Relaxed structures from a DFT study of an O vacancy near the interface of amorphous HfO2 on amorphous InGaZnO4

They can include metastable forms and reference structures, such as a clean host or a free molecule. Learned potentials proposed many of the starting structures, and made any amorphous part.

A periodic cell (Ga20Hf40In20O159Zn20), relaxed in r2SCAN:
259
Lattice="11 0 0 0 11 0 0 0 26.3517" pbc="T T T"
O 7.862 1.118 0.039
O 6.004 8.373 0.101
In 1.684 9.314 0.191
O 5.244 0.003 0.441
O 9.822 5.721 0.637
O 3.388 8.204 0.677
In 9.58 2.119 0.932
Zn 5.335 1.95 1.03
Ga 1.571 4.575 0.994
O 0.088 7.967 1.013
O 3.456 4.943 1.391
O 7.64 9.779 1.501
Zn 6.988 7.605 1.638
O 7.111 5.478 1.76
In 4.798 9.517 1.799
O 0.998 2.908 1.926
In 9.705 9.514 1.872
O 0.782 10.239 1.872
In 1.94 0.995 1.976
Zn 7.312 0.558 2.121
Ga 0.605 6.527 2.081
Ga 8.941 5.513 2.245
O 3.807 1.936 2.286
O 6.696 2.37 2.406
O 8.729 7.532 2.447
O 9.324 0.786 2.646
O 9.265 3.608 2.598
In 3.582 6.591 2.664
O 5.354 7.726 2.829
Zn 3.401 3.652 2.946
O 3.188 10.276 2.925
Zn 6.338 4.149 2.957
O 1.804 7.611 3.069
O 5.887 10.754 3.418
O 10.456 5.878 3.486
Ga 1.532 9.434 3.55
In 0.207 3.834 3.69
Zn 4.252 0.745 3.819
O 4.804 4.833 3.797
Zn 8.268 2.443 3.901
O 10.454 9.276 3.948
O 1.262 0.697 4.109
O 2.146 4.239 4.335
In 9.236 7.549 4.529
In 10.257 0.358 4.596
O 7.764 5.909 4.581
In 5.913 7.097 4.768
O 3.72 6.826 4.927
Ga 6.9 10.309 4.862
O 6.916 3.18 5.139
O 7.377 8.591 5.053
O 8.235 0.621 5.232
O 10.267 2.683 5.152
O 3.767 1.716 5.419
O 2.044 9.364 5.403
In 3.704 4.785 5.636
Ga 7.313 4.766 5.949
In 2.042 0.591 6.084
Zn 5.479 2.131 6.059
Ga 3.046 8.011 6.137
O 6.015 0.065 6.319
O 5.707 5.606 6.395
O 9.991 7.489 6.485
O 0.005 10.733 6.508
O 4.795 8.453 6.716
Zn 0.438 8.785 6.781
Ga 10.662 3.061 6.919
Ga 7.772 0.967 7.076
O 0.122 4.765 7.427
O 1.892 7.425 7.425
O 8.382 4.885 7.452
Ga 4.913 10.128 7.47
O 1.031 1.932 7.59
O 3.289 4.472 7.618
Ga 9.804 6.086 7.61
O 6.487 2.213 7.731
O 9.225 2.162 7.736
O 3.158 10.668 7.68
Zn 5.605 6.981 7.766
Zn 1.765 5.618 8.138
O 8.489 10.593 8.081
In 10.432 0.395 8.442
O 7.243 7.267 8.724
O 0.616 9.525 8.839
In 7.832 3.439 8.943
O 5.769 10.396 9.046
Zn 2.052 2.283 9.149
Ga 4.236 4.522 9.295
O 4.538 6.429 9.277
O 10.297 6.676 9.343
In 7.588 9.195 9.279
Ga 2.4 9.98 9.253
Zn 5.531 1.374 9.441
O 3.963 2.662 9.555
O 6.123 4.46 10.031
O 3.667 8.896 10.008
O 2.418 5.394 10.122
Ga 10.921 8.339 10.091
O 2.173 0.464 10.263
O 7.201 1.944 10.298
O 10.119 0.931 10.407
O 9.068 3.96 10.579
In 6.353 6.584 10.578
Ga 3.176 7.136 10.553
O 9.297 9.035 10.624
Ga 9.656 5.69 10.784
O 1.371 2.749 10.937
O 1.419 7.904 11.086
O 6.508 8.769 11.106
Ga 4.937 9.83 11.118
O 5.08 0.658 11.31
In 8.346 0.635 11.373
Zn 0.678 0.613 11.556
In 3.409 1.828 11.565
Ga 1.721 4.4 11.644
O 8.206 6.42 11.632
Zn 6.746 3.308 11.717
O 0.025 5.221 11.912
O 4.559 6.744 11.892
O 3.519 3.912 12.132
In 9.87 3.225 12.445
In 8.593 8.436 12.567
O 0.308 9.955 12.565
O 4.239 9.407 12.796
O 7.94 2.157 12.894
Ga 4.468 5.224 12.896
Ga 1.074 8.328 12.972
O 8.095 10.492 13.037
O 6.188 4.516 13.144
O 10.796 1.558 13.186
O 2.659 1.006 13.316
O 10.408 7.484 13.364
O 2.027 6.693 13.463
Zn 5.523 8.244 13.507
O 1.205 3.915 13.579
Zn 7.768 5.773 13.69
O 7.221 7.607 13.844
Zn 10.29 10.723 13.95
O 9.407 4.599 13.974
Hf 0.24 5.716 14.126
Zn 3.29 10.319 14.162
Hf 1.454 2.121 14.457
Hf 7.439 0.972 14.633
O 4.266 5.522 14.722
O 1.855 8.857 14.748
O 5.668 2.265 15.077
Hf 2.99 7.133 15.286
O 4.711 8.217 15.342
Hf 5.676 4.242 15.405
O 8.994 10.898 15.389
O 0.692 0.329 15.509
O 7.356 5.192 15.634
O 8.449 2.368 15.709
O 6.104 10.835 15.729
O 2.9 2.638 15.828
O 1.655 5.638 15.846
O 0.114 2.825 15.908
O 10.206 6.021 15.901
O 3.361 10.743 16.06
Hf 9.184 4.283 16.185
Hf 4.524 1.277 16.523
Hf 10.029 1.184 16.568
Hf 1.29 9.736 16.71
Hf 5.834 9.056 16.79
O 7.488 8.014 16.938
O 2.384 7.855 17.146
O 10.789 8.265 17.121
O 5.397 4.333 17.346
Hf 0.584 6.419 17.449
Hf 1.76 3.381 17.451
O 10.862 4.344 17.663
O 10.472 10.61 17.797
O 8.285 4.643 17.943
O 5.067 7.432 17.94
O 5.853 1.51 18.036
Hf 9.021 8.755 18.13
O 3.46 2.307 18.246
Hf 6.726 6.133 18.168
O 9.3 1.978 18.278
O 2.239 10.259 18.345
O 5.072 9.956 18.515
O 7.918 10.389 18.523
O 1.012 1.961 18.572
O 2.083 5.165 18.566
Hf 3.523 8.518 19.021
Hf 5.208 3.251 19.152
O 8.094 7.21 19.227
Hf 9.782 3.768 19.294
O 10.561 6.172 19.315
Hf 9.663 0.408 19.62
Hf 2.523 0.863 19.643
Hf 6.287 0.276 19.724
O 5.819 5.33 19.733
O 1.652 7.792 19.703
O 9.959 9.004 19.949
O 6.82 2.585 20.187
O 4.534 1.309 20.351
Hf 1.343 5.782 20.385
O 8.591 4.79 20.511
O 0.51 0.175 20.585
O 2.984 9.962 20.616
O 9.71 2.183 20.713
O 4.081 3.874 20.743
O 0.373 4.057 20.71
O 4.247 7.629 20.688
O 8.072 0.207 20.877
Hf 9.235 6.678 20.919
Hf 0.762 9.141 21.04
O 2.22 2.017 21.333
O 5.948 9.957 21.419
Hf 4.584 5.733 21.561
O 0.115 7.052 21.745
Hf 7.486 3.636 21.785
Hf 0.341 2.25 21.878
O 7.904 7.877 21.863
O 2.494 5.964 22.016
Hf 4.066 2.341 22.26
Hf 4.139 9.303 22.252
O 6.376 5.244 22.367
Hf 7.874 9.867 22.385
O 10.03 9.582 22.545
O 2.057 8.696 22.594
O 4.003 0.283 22.822
O 8.819 5.623 22.837
O 6.103 2.473 22.852
O 8.718 2.857 23.186
O 4.07 4.292 23.177
O 5.028 7.369 23.17
Hf 7.15 6.853 23.441
O 0.529 0.856 23.458
O 0.382 3.441 23.493
Hf 1.458 6.996 23.49
O 8.482 0.162 23.979
O 7.091 8.875 24.038
O 3.14 2.151 24.206
Hf 9.685 4.361 24.34
Hf 10.355 10.427 24.373
O 6.093 0.321 24.514
Hf 7.264 2.014 24.542
O 10.905 6.092 24.482
O 3.911 9.386 24.49
O 2.832 6.413 24.842
O 0.575 8.665 24.84
Hf 4.115 0.395 24.874
Hf 1.086 2.089 25.042
Hf 3.971 4.208 25.097
O 8.122 6.612 25.195
Hf 4.445 7.572 25.273
O 7.976 3.769 25.379
O 5.383 5.726 25.392
O 5.344 2.767 25.636
O 10.547 3.241 25.849
O 2.131 3.73 25.838
Hf 9.95 7.298 25.776
O 9.201 9.286 25.826
Hf 7.193 10.063 25.768
O 10.812 0.7 25.974
O 2.413 0.416 26.164
Zn 7.042 5.173 26.219

A periodic cell (Ga20Hf40In20O159Zn20, charge +1, net moment 1 μB), relaxed in r2SCAN:
259
Lattice="11 0 0 0 11 0 0 0 26.3517" pbc="T T T"
Zn 6.994 5.161 0.03
O 5.999 8.378 0.123
In 1.677 9.45 0.131
O 5.271 10.965 0.364
Ga 0.905 4.235 0.605
O 3.38 8.303 0.656
Zn 5.438 1.868 0.906
O 3.757 5.264 0.908
O 0.296 5.88 0.941
In 8.904 2.562 0.978
O 10.993 8.399 1.067
O 7.872 9.726 1.437
O 8.917 7.007 1.543
Zn 7.129 7.739 1.581
In 9.941 10.169 1.575
In 4.789 9.575 1.797
O 6.909 5.336 1.928
O 1.041 10.406 1.999
Zn 7.377 0.492 2.099
In 2.089 1.155 2.142
O 6.941 2.452 2.109
Zn 3.402 3.808 2.098
O 3.989 1.992 2.231
O 1.402 3.332 2.217
Ga 0.303 7.104 2.353
In 3.648 6.646 2.491
O 9.352 1.026 2.608
O 9.349 3.88 2.665
Ga 8.611 5.599 2.723
O 5.443 7.788 2.803
O 1.888 7.731 3.005
Zn 6.077 3.965 3.057
O 3.378 10.398 3.111
O 6.002 10.868 3.292
O 4.34 4.647 3.583
Ga 1.737 9.558 3.596
O 10.404 6.198 3.689
In 0.192 4.072 3.822
O 10.307 9.394 3.795
Zn 4.409 0.908 3.934
Zn 8.427 2.524 4.019
O 1.339 0.822 4.175
O 7.87 6.123 4.452
In 10.311 0.416 4.627
O 3.622 6.711 4.846
In 5.781 7.302 4.817
In 9.274 7.833 4.772
Ga 6.874 10.445 4.85
O 6.882 3.386 4.894
O 7.355 8.721 5.045
O 10.161 2.709 5.105
O 8.22 0.696 5.266
O 3.764 2.15 5.382
O 2.018 9.336 5.42
O 1.402 4.132 5.464
In 3.479 4.521 5.528
Ga 7.369 4.915 5.837
O 5.558 0.148 5.925
In 2.119 0.766 6.129
Zn 5.533 2.228 6.08
Ga 2.987 7.899 6.082
O 5.764 5.712 6.222
O 0.082 10.851 6.524
O 4.776 8.414 6.593
O 10.011 7.659 6.673
Ga 0.016 3.307 6.752
Zn 0.524 8.909 6.929
Ga 8.09 1.157 7.102
Ga 4.88 10.132 7.305
O 8.393 5.003 7.354
O 1.929 7.48 7.495
O 1.163 2.041 7.609
O 6.665 2.254 7.59
O 3.401 4.575 7.612
O 3.159 10.704 7.649
O 9.442 2.343 7.706
Ga 9.796 6.201 7.745
Zn 5.627 6.962 7.723
O 0.073 4.852 7.782
O 8.642 10.718 8.089
Zn 1.824 5.643 8.16
In 10.578 0.593 8.492
O 7.286 7.34 8.646
O 5.882 10.471 8.761
In 7.96 3.525 8.888
O 0.654 9.64 8.896
Zn 2.16 2.368 9.188
In 7.629 9.28 9.184
Ga 4.332 4.561 9.272
O 4.602 6.485 9.272
Ga 2.465 10.033 9.261
Zn 5.621 1.363 9.373
O 4.085 2.689 9.541
O 10.246 6.841 9.464
O 6.215 4.522 9.968
O 3.733 8.939 9.995
O 7.287 1.972 10.195
O 2.501 5.428 10.162
Ga 10.928 8.487 10.175
O 2.251 0.511 10.275
O 10.189 1.079 10.467
In 6.414 6.66 10.526
Ga 3.221 7.176 10.547
O 9.012 4.05 10.645
O 9.28 9.215 10.645
Ga 9.694 5.756 10.855
O 1.463 2.775 10.965
O 6.538 8.837 11.024
O 1.464 7.962 11.093
O 5.159 0.634 11.227
Ga 4.953 9.822 11.176
In 8.376 0.623 11.32
Zn 0.757 0.647 11.579
In 3.517 1.842 11.57
Zn 6.89 3.384 11.64
O 8.217 6.499 11.648
Ga 1.795 4.426 11.671
O 0.064 5.196 11.926
O 4.624 6.783 11.891
O 3.591 3.91 12.153
In 9.906 3.203 12.417
O 0.333 9.961 12.549
In 8.585 8.484 12.567
O 4.255 9.41 12.826
O 7.975 2.155 12.852
Ga 4.558 5.238 12.859
Ga 1.091 8.324 12.975
O 8.1 10.527 13.033
O 6.262 4.523 13.131
O 10.841 1.563 13.211
O 2.711 1.002 13.305
O 10.418 7.479 13.335
O 2.034 6.678 13.466
Zn 5.519 8.208 13.521
O 1.259 3.924 13.597
Zn 7.792 5.802 13.699
O 7.237 7.636 13.864
Zn 10.314 10.733 13.939
O 9.418 4.589 13.966
Hf 0.242 5.702 14.124
Zn 3.283 10.306 14.183
Hf 1.486 2.123 14.438
Hf 7.467 0.961 14.605
O 4.29 5.506 14.693
O 1.855 8.832 14.757
O 5.695 2.241 15.036
Hf 2.991 7.079 15.279
O 4.689 8.192 15.334
Hf 5.686 4.214 15.372
O 9.027 10.898 15.385
O 0.71 0.297 15.535
O 8.482 2.356 15.707
O 7.345 5.197 15.658
O 6.13 10.818 15.717
O 2.929 2.623 15.823
O 0.155 2.792 15.902
O 1.655 5.599 15.863
O 10.21 6.007 15.904
O 3.4 10.704 16.08
Hf 9.173 4.275 16.176
Hf 4.53 1.264 16.484
Hf 10.052 1.171 16.586
Hf 1.252 9.678 16.695
Hf 5.796 9.051 16.77
O 7.457 8.029 16.913
O 2.366 7.806 17.143
O 10.77 8.225 17.135
O 5.373 4.253 17.319
Hf 1.738 3.335 17.431
Hf 0.582 6.376 17.467
O 10.836 4.295 17.648
O 10.394 10.564 17.835
O 8.267 4.607 17.947
O 5.032 7.374 17.91
O 5.8 1.444 18.036
Hf 6.668 6.074 18.143
Hf 8.982 8.727 18.104
O 3.412 2.262 18.249
O 9.279 1.971 18.3
O 2.193 10.193 18.334
O 0.97 1.884 18.526
O 5.034 9.881 18.536
O 2.057 5.09 18.58
O 7.882 10.362 18.566
Hf 3.472 8.443 18.981
Hf 5.138 3.196 19.137
O 8.031 7.158 19.185
Hf 9.745 3.785 19.298
O 10.524 6.037 19.327
Hf 9.552 0.419 19.62
Hf 2.455 0.806 19.611
Hf 6.213 0.212 19.725
O 5.768 5.251 19.715
O 1.587 7.686 19.674
O 9.905 8.749 19.953
O 6.758 2.487 20.154
O 4.458 1.243 20.343
Hf 1.315 5.691 20.406
O 8.53 4.779 20.53
O 0.381 0.107 20.579
O 2.88 9.874 20.604
O 4.175 7.545 20.653
O 9.578 2.187 20.779
O 4.029 3.812 20.762
O 0.345 3.965 20.758
O 8.005 0.114 20.922
Hf 9.193 6.693 20.866
Hf 0.702 9.052 21.012
O 2.129 1.924 21.326
O 5.878 9.842 21.396
Hf 4.55 5.682 21.571
Hf 7.438 3.529 21.717
O 0.084 6.912 21.778
Hf 0.259 2.175 21.897
O 7.796 7.722 21.909
O 2.467 5.88 22.035
Hf 3.974 2.281 22.247
Hf 4.05 9.195 22.203
O 6.357 5.151 22.36
Hf 7.737 9.71 22.355
O 10.002 9.389 22.455
O 1.975 8.603 22.598
O 3.983 0.184 22.768
O 6.014 2.394 22.802
O 8.815 5.521 22.869
O 4.937 7.305 23.117
O 4.019 4.216 23.234
O 8.541 2.829 23.274
O 0.434 0.722 23.467
Hf 1.401 6.893 23.512
O 0.216 3.268 23.613
Hf 7.105 6.663 23.552
O 8.432 10.948 23.934
O 2.979 1.961 24.124
O 6.94 8.695 24.057
Hf 9.573 4.367 24.299
Hf 10.295 10.179 24.26
O 6.067 0.243 24.424
Hf 7.109 1.982 24.517
O 3.821 9.327 24.474
O 10.932 5.909 24.635
Hf 4.087 0.316 24.796
O 2.898 6.338 24.813
O 0.569 8.455 24.875
Hf 1.084 1.824 25.064
Hf 3.943 4.359 25.16
O 5.618 5.799 25.153
O 8.339 6.25 25.256
Hf 4.462 7.578 25.251
O 5.343 2.805 25.552
O 8.055 3.645 25.641
O 9.111 9.02 25.585
Hf 7.209 9.981 25.686
O 2.179 3.536 25.876
O 10.896 0.225 25.998
Hf 10.017 7.223 25.983
O 2.467 0.478 26.193
O 10.627 3.098 26.181
O 7.839 0.998 26.286

A periodic cell (Ga20Hf40In20O159Zn20, charge +2), relaxed in HSE06:
259
Lattice="11 0 0 0 11 0 0 0 26.3517" pbc="T T T"
Zn 7.003 5.159 0.032
O 6 8.406 0.136
In 1.665 9.468 0.124
O 5.287 10.987 0.376
Ga 0.917 4.215 0.607
O 3.379 8.341 0.651
Zn 5.439 1.883 0.921
O 0.281 5.846 0.941
In 8.919 2.555 0.985
O 3.695 5.269 0.967
O 0.007 8.389 1.069
O 7.907 9.729 1.409
O 8.93 7.006 1.563
Zn 7.157 7.763 1.564
In 9.96 10.154 1.58
In 4.806 9.574 1.77
O 6.924 5.326 1.938
O 1.055 10.386 2.043
Zn 7.39 0.482 2.071
O 6.958 2.441 2.141
Zn 3.389 3.793 2.133
In 2.103 1.132 2.154
O 3.982 1.98 2.248
O 1.399 3.316 2.227
Ga 0.304 7.077 2.333
In 3.674 6.649 2.498
O 9.375 1.01 2.611
O 9.357 3.869 2.669
Ga 8.625 5.587 2.717
O 5.446 7.789 2.805
O 1.899 7.686 2.981
Zn 6.102 3.97 3.079
O 3.411 10.38 3.106
O 6.033 10.852 3.282
O 4.351 4.613 3.61
Ga 1.808 9.498 3.557
O 10.432 6.174 3.681
In 0.182 4.04 3.814
O 10.241 9.383 3.79
Zn 4.439 0.889 3.932
Zn 8.426 2.501 4.016
O 1.346 0.872 4.181
O 7.913 6.112 4.451
In 10.335 0.389 4.606
O 3.646 6.709 4.819
In 5.789 7.315 4.81
In 9.276 7.811 4.761
Ga 6.905 10.435 4.834
O 6.907 3.399 4.914
O 7.363 8.707 5.02
O 10.16 2.706 5.105
O 8.247 0.68 5.261
O 3.79 2.126 5.391
O 1.413 4.116 5.42
O 2.014 9.308 5.375
In 3.462 4.506 5.508
Ga 7.391 4.929 5.845
O 5.586 0.139 5.902
In 2.12 0.771 6.114
Zn 5.555 2.217 6.091
Ga 2.999 7.893 6.052
O 5.81 5.759 6.204
O 0.098 10.836 6.499
O 10.022 7.621 6.642
O 4.776 8.422 6.562
Ga 0.014 3.279 6.745
Zn 0.532 8.881 6.904
Ga 8.108 1.144 7.097
Ga 4.887 10.136 7.278
O 8.409 4.986 7.364
O 1.937 7.457 7.442
O 1.172 2.026 7.581
O 6.699 2.247 7.585
O 3.442 4.589 7.568
O 3.155 10.681 7.604
O 9.458 2.322 7.709
O 0.102 4.836 7.733
Ga 9.824 6.173 7.729
Zn 5.62 6.978 7.721
Zn 1.849 5.633 8.146
O 8.646 10.69 8.058
In 10.579 0.548 8.465
O 7.263 7.37 8.649
O 5.889 10.479 8.722
In 7.973 3.503 8.899
O 0.664 9.606 8.865
Zn 2.163 2.345 9.174
In 7.624 9.294 9.194
Ga 2.467 10.029 9.236
Ga 4.348 4.561 9.254
O 4.599 6.476 9.261
Zn 5.625 1.356 9.39
O 10.248 6.801 9.447
O 4.087 2.704 9.518
O 6.232 4.53 9.941
O 3.721 8.939 9.989
O 2.495 5.427 10.139
Ga 10.932 8.455 10.145
O 2.24 0.512 10.229
O 7.293 1.964 10.204
O 10.201 1.019 10.421
In 6.407 6.675 10.516
Ga 3.22 7.168 10.544
O 9.29 9.171 10.619
O 9.009 4.033 10.663
O 1.483 2.771 10.949
Ga 9.678 5.747 10.857
O 6.525 8.855 11.004
O 1.459 7.955 11.078
O 5.106 0.633 11.203
Ga 4.936 9.82 11.18
In 8.421 0.678 11.347
Zn 0.759 0.648 11.566
In 3.497 1.861 11.557
Zn 6.909 3.418 11.64
O 8.204 6.504 11.626
Ga 1.784 4.424 11.654
O 0.057 5.193 11.919
O 4.619 6.775 11.864
O 3.577 3.923 12.147
In 9.901 3.245 12.479
In 8.602 8.495 12.543
O 0.343 9.969 12.55
O 4.266 9.418 12.834
O 7.984 2.18 12.861
Ga 4.547 5.247 12.857
Ga 1.083 8.329 12.963
O 8.127 10.544 13.012
O 6.25 4.54 13.132
O 10.838 1.582 13.188
O 2.695 1.019 13.283
O 10.415 7.486 13.317
O 2.028 6.697 13.462
O 1.236 3.93 13.593
Zn 5.542 8.253 13.557
Zn 7.774 5.829 13.714
O 7.262 7.671 13.839
Zn 10.327 10.751 13.942
O 9.413 4.625 13.98
Hf 0.247 5.722 14.127
Zn 3.264 10.325 14.171
Hf 1.483 2.13 14.439
Hf 7.471 0.977 14.619
O 4.288 5.524 14.686
O 1.851 8.842 14.757
O 5.699 2.259 15.059
Hf 2.991 7.103 15.275
Hf 5.675 4.232 15.386
O 4.701 8.199 15.351
O 9.023 10.921 15.384
O 0.699 0.303 15.531
O 8.492 2.372 15.711
O 7.338 5.203 15.659
O 6.13 10.832 15.722
O 2.924 2.629 15.822
O 0.166 2.792 15.908
O 1.655 5.633 15.852
O 10.217 6.016 15.909
O 3.389 10.726 16.07
Hf 9.165 4.298 16.186
Hf 4.529 1.27 16.493
Hf 10.051 1.181 16.593
Hf 1.261 9.685 16.697
Hf 5.805 9.06 16.788
O 7.465 8.043 16.928
O 2.374 7.821 17.143
O 10.781 8.233 17.146
O 5.376 4.275 17.333
Hf 1.733 3.332 17.436
Hf 0.588 6.38 17.467
O 10.833 4.301 17.647
O 10.388 10.572 17.838
O 5.046 7.393 17.928
O 5.797 1.456 18.048
O 8.27 4.626 17.956
Hf 8.991 8.736 18.112
O 3.413 2.27 18.247
Hf 6.667 6.082 18.171
O 9.287 1.98 18.308
O 2.2 10.195 18.338
O 0.977 1.886 18.533
O 5.032 9.896 18.538
O 2.047 5.093 18.576
O 7.887 10.367 18.582
Hf 3.473 8.453 18.988
Hf 5.133 3.199 19.145
O 8.038 7.169 19.198
Hf 9.75 3.794 19.307
O 10.529 6.032 19.337
Hf 9.553 0.429 19.626
Hf 2.453 0.81 19.615
Hf 6.215 0.222 19.73
O 5.769 5.251 19.737
O 1.596 7.683 19.677
O 9.914 8.746 19.958
O 6.745 2.49 20.173
O 4.45 1.253 20.345
Hf 1.314 5.692 20.407
O 8.536 4.783 20.543
O 0.383 0.111 20.585
O 2.879 9.876 20.608
O 4.176 7.553 20.665
O 9.588 2.191 20.784
O 4.035 3.818 20.778
O 0.348 3.964 20.767
O 8.008 0.12 20.93
Hf 9.199 6.703 20.866
Hf 0.707 9.053 21.011
O 2.13 1.922 21.335
O 5.883 9.848 21.397
Hf 4.545 5.69 21.582
Hf 7.418 3.551 21.722
O 0.094 6.914 21.78
Hf 0.261 2.175 21.903
O 7.809 7.73 21.928
O 2.468 5.881 22.039
Hf 4.054 9.203 22.197
Hf 3.972 2.28 22.251
O 6.348 5.17 22.384
Hf 7.736 9.717 22.353
O 10.014 9.385 22.454
O 1.977 8.606 22.601
O 4.006 0.19 22.776
O 6.004 2.422 22.825
O 8.811 5.535 22.876
O 4.932 7.315 23.128
O 8.51 2.858 23.289
O 4.003 4.211 23.254
O 0.417 0.726 23.49
Hf 1.408 6.898 23.506
O 0.203 3.258 23.63
Hf 7.11 6.679 23.554
O 8.434 10.918 23.948
O 2.969 1.934 24.132
O 6.91 8.709 24.061
Hf 9.572 4.379 24.291
Hf 10.3 10.159 24.255
O 6.071 0.285 24.447
Hf 7.08 2.034 24.541
O 3.807 9.344 24.471
O 10.939 5.91 24.633
Hf 4.09 0.314 24.8
O 2.913 6.355 24.827
O 0.576 8.444 24.883
Hf 1.096 1.818 25.07
Hf 3.936 4.408 25.163
O 5.608 5.825 25.192
Hf 4.473 7.611 25.243
O 8.346 6.249 25.26
O 5.36 2.868 25.592
O 9.111 8.993 25.563
O 8.092 3.655 25.672
Hf 7.231 10.001 25.669
O 2.194 3.538 25.877
O 10.935 0.148 26.024
Hf 10.028 7.219 25.977
O 2.478 0.489 26.233
O 10.658 3.042 26.221
O 7.852 1.018 26.291
